Relaxed structures: Rh2Si on GaP(110)

The contact is strained to fit the semiconductor's face, in one or more orientations, and the learned potential PET-MAD chose the terminations. DFT then relaxed each cell, with the semiconductor's middle held.

A periodic cell with two interfaces (Ga28P30Rh36Si16), relaxed in r2SCAN:
110
Lattice="3.8537 5.45 0 -3.8537 5.45 0 0.3218 -3.8627 43.6983" pbc="T T T"
Ga -1.927 2.725 0
Ga 1.927 2.725 0
P 0 4.088 0
P 0 9.537 0
Ga 0 0 1.927
Ga 0 5.45 1.927
P -1.927 6.812 1.927
P 1.927 6.812 1.927
Ga -1.927 2.725 3.854
Ga 1.927 2.725 3.854
P 0 4.088 3.854
P 0 9.537 3.854
Ga -0.003 -0.012 5.788
Ga -0.003 5.439 5.788
P -1.93 6.805 5.766
P 1.924 6.805 5.766
Ga -1.932 2.716 7.677
Ga 1.922 2.716 7.677
P -0.005 4.081 7.727
P -0.005 9.531 7.727
P -1.934 6.782 9.575
P 1.919 6.782 9.575
Ga -0.007 -0.012 9.669
Ga -0.007 5.438 9.669
Ga -1.936 2.712 11.434
Ga 1.917 2.712 11.434
P -0.01 4.073 11.607
P -0.01 9.523 11.607
P 1.913 1.611 13.531
P 1.913 7.061 13.531
Ga -0.014 -0.835 13.952
Ga -0.014 4.615 13.952
Rh -0.014 1.878 14.739
Rh -0.014 7.327 14.739
Rh -1.941 5.506 15.29
Rh 1.913 5.506 15.29
Si -1.941 3.193 15.411
Si 1.913 3.193 15.411
Rh -0.015 3.939 16.644
Rh 3.839 3.939 16.644
Si -0.015 0.772 17.027
Si -0.015 6.222 17.027
Rh -1.942 2.147 17.521
Rh 1.912 2.147 17.521
Rh -1.942 4.942 18.348
Rh 1.911 4.942 18.348
Si -0.015 3.607 19.088
Si 3.839 3.607 19.088
Rh -0.015 1.214 19.348
Rh -0.015 6.665 19.348
Rh -1.942 2.968 20.357
Rh 1.912 2.968 20.357
Si -1.942 6.031 20.65
Si 1.911 6.031 20.65
Rh -0.016 -0.777 21.335
Rh -0.016 4.673 21.335
Rh -0.016 1.934 22.113
Rh -0.016 7.384 22.113
Si -1.942 3.288 22.782
Si 1.912 3.288 22.782
Rh -1.941 5.675 23.073
Rh 1.912 5.675 23.073
Rh -0.015 -1.515 24.081
Rh -0.015 3.935 24.081
Si -0.017 0.857 24.396
Si -0.017 6.307 24.396
Rh -1.948 2.215 25.062
Rh 1.905 2.215 25.062
Rh -1.938 4.925 25.843
Rh 1.915 4.925 25.843
Si -0.007 -1.916 26.473
Si -0.007 3.534 26.473
Rh -0.015 1.158 26.821
Rh -0.015 6.608 26.821
Rh -1.934 2.918 27.8
Rh 1.919 2.918 27.8
Si 1.905 0.562 28.089
Si 1.905 6.012 28.089
Rh -0.021 -0.81 28.772
Rh -0.02 4.641 28.772
P -2.111 3.494 29.948
P 1.743 3.495 29.948
Rh -0.157 2.313 30.333
Rh 3.697 2.312 30.333
Rh 1.911 0.226 30.569
Rh 1.911 5.676 30.569
P 0.096 0.603 31.931
P 0.096 6.053 31.931
Ga -0.807 3.883 32.121
Ga 3.047 3.883 32.121
Ga 0.297 1.561 34.08
P -1.611 2.948 34.119
P 2.243 2.948 34.119
Ga 0.297 7.011 34.08
P 0.342 0.221 36.004
Ga -1.586 4.324 36.01
Ga 2.268 4.324 36.01
P 0.342 5.671 36.004
Ga 0.326 1.59 37.92
P -1.6 2.953 37.923
P 2.253 2.953 37.923
Ga 0.326 7.04 37.92
P 0.322 0.225 39.845
Ga -1.605 4.312 39.845
Ga 2.249 4.312 39.845
P 0.322 5.675 39.845
Ga 0.322 1.587 41.771
P -1.605 2.95 41.771
P 2.249 2.95 41.771
Ga 0.322 7.037 41.771

A periodic cell with two interfaces (Ga38P39Rh60Si30), relaxed in r2SCAN:
167
Lattice="3.8537 5.45 0 -7.7075 5.45 0 1.4578 -0.1002 43.3933" pbc="T T T"
Ga -1.927 2.725 0
Ga 1.927 2.725 0
P -3.854 4.088 0
P 0 4.088 0
Ga -1.927 8.175 0
P -3.854 9.537 0
Ga -3.854 5.45 1.927
Ga 0 5.45 1.927
Ga 3.854 5.45 1.927
P -5.781 6.812 1.927
P -1.927 6.812 1.927
P 1.927 6.812 1.927
Ga -1.927 2.725 3.854
Ga 1.927 2.725 3.854
P -3.854 4.087 3.854
P 0 4.087 3.854
Ga -1.927 8.175 3.854
P -3.854 9.537 3.854
P -1.929 6.788 5.745
Ga -3.868 5.443 5.78
Ga 0.003 5.447 5.794
Ga 3.854 5.453 5.772
P -5.786 6.819 5.799
P 1.928 6.818 5.772
Ga -1.91 8.151 7.642
Ga 1.91 2.743 7.729
Ga -1.926 2.757 7.671
P -3.871 4.082 7.703
P 0.005 4.098 7.749
P -3.836 9.488 7.655
Ga 3.913 5.405 9.525
P -1.965 6.733 9.494
P 1.974 6.755 9.509
Ga -3.958 5.482 9.603
Ga -0.005 5.448 9.705
P -5.829 6.886 9.681
Ga -1.376 2.246 11.543
Ga -1.621 7.753 11.535
P -4.265 4.279 11.59
P -3.814 10.004 11.756
P -0.405 4.886 12.028
Ga -5.897 7.232 12.088
Rh -2.339 4.064 12.834
Rh -3.514 8.061 13.014
Rh -5.918 5 13.213
Rh 3.04 6.074 13.268
Rh 0.201 3.182 13.463
Rh -1.201 6.479 13.646
Si 2.347 3.891 13.684
Si -3.742 5.776 13.653
Si 0.972 7.354 13.689
Rh -4.085 3.597 14.875
Rh -5.305 7.215 14.878
Rh 1.008 5.362 14.982
Si -2.384 8.26 15.224
Si 0.299 0.995 15.347
Si -1.14 4.565 15.286
Rh -1.696 2.314 15.71
Rh 3.41 4.183 15.773
Rh -3.033 5.951 15.862
Rh 0.781 3.196 16.642
Rh -5.67 5.055 16.595
Rh -0.535 6.9 16.622
Si -3.727 3.685 17.296
Si 1.388 5.492 17.344
Si -5.009 7.311 17.314
Rh -0.211 0.834 17.637
Rh -1.468 4.471 17.624
Rh -2.77 8.125 17.596
Rh 2.641 3.882 18.613
Rh -3.779 5.697 18.606
Rh 1.343 7.521 18.595
Si -0.251 2.858 18.926
Si -1.532 6.508 18.91
Si -2.811 10.134 18.91
Rh 1.679 1.498 19.594
Rh 0.391 5.138 19.598
Rh -0.895 8.767 19.594
Rh -2.18 4.228 20.365
Rh 2.956 6.049 20.363
Rh -3.457 7.856 20.361
Si 2.32 3.777 21.026
Si -4.106 5.592 21.027
Si 1.032 7.41 21.019
Rh 0.068 2.977 21.331
Rh -1.215 6.609 21.333
Rh -2.503 10.238 21.329
Rh -4.061 3.567 22.339
Rh 1.077 5.383 22.343
Rh -5.346 7.199 22.339
Si 0.11 0.949 22.64
Si -2.458 8.215 22.648
Si -1.17 4.582 22.65
Rh -1.811 2.318 23.306
Rh 3.322 4.135 23.31
Rh -3.093 5.944 23.306
Rh 0.756 3.222 24.081
Rh -5.674 5.04 24.076
Rh -0.52 6.857 24.081
Si -3.747 3.691 24.753
Si 1.403 5.482 24.766
Si -5.025 7.305 24.756
Rh -0.212 0.848 25.063
Rh -1.482 4.476 25.075
Rh -2.765 8.099 25.06
Rh -3.784 5.708 26.05
Rh 1.332 7.535 26.046
Rh 2.637 3.853 26.085
Si -2.834 10.118 26.342
Si -0.256 2.868 26.363
Si -1.529 6.498 26.361
Rh 0.395 5.111 27.034
Rh 1.659 1.45 27.07
Rh -0.927 8.798 27.071
Rh 2.878 6.043 27.827
Rh -3.519 7.789 27.891
Rh -2.265 4.253 27.96
Si -4.316 5.549 28.376
Si 1.037 7.457 28.367
Si 2.297 3.719 28.455
Rh 0.097 2.97 28.798
Rh -1.084 6.63 28.76
Rh -2.62 10.204 28.848
Si -0.204 0.88 30.033
Si -1.066 4.579 29.986
Rh 1.167 5.493 29.992
Si -2.462 8.122 29.984
Rh 2.106 1.618 30.101
Rh -0.263 8.916 30.069
Rh -3.122 5.89 30.476
Rh 3.263 3.995 30.811
Ga -5.8 4.835 31.405
Ga -0.004 7.043 31.52
Rh -0.469 2.634 31.596
P -2.467 3.992 31.782
P 1.233 4.133 31.843
P -4.111 7.411 31.803
P -0.482 1.364 33.624
Ga -6.31 5.38 33.721
Ga -2.41 5.241 33.811
P -0.482 6.619 33.777
Ga 1.509 5.352 33.889
P -4.297 6.699 33.874
Ga -0.457 2.568 35.638
P -2.386 3.931 35.734
Ga -4.283 8.147 35.74
Ga -0.483 8.077 35.658
P -2.369 9.485 35.668
P 1.463 3.957 35.751
P -0.461 1.259 37.61
Ga -2.391 5.34 37.62
Ga -6.238 5.359 37.617
Ga 1.46 5.359 37.632
P -4.304 6.715 37.613
P -0.475 6.715 37.597
Ga -0.469 2.625 39.54
P -2.396 3.987 39.54
P 1.458 3.987 39.54
Ga -4.323 8.075 39.54
Ga -0.469 8.075 39.54
P -2.396 9.437 39.54
P -0.469 1.262 41.466
Ga -6.25 5.35 41.466
Ga -2.396 5.35 41.466
Ga 1.458 5.35 41.466
P -4.323 6.712 41.466
P -0.469 6.712 41.466
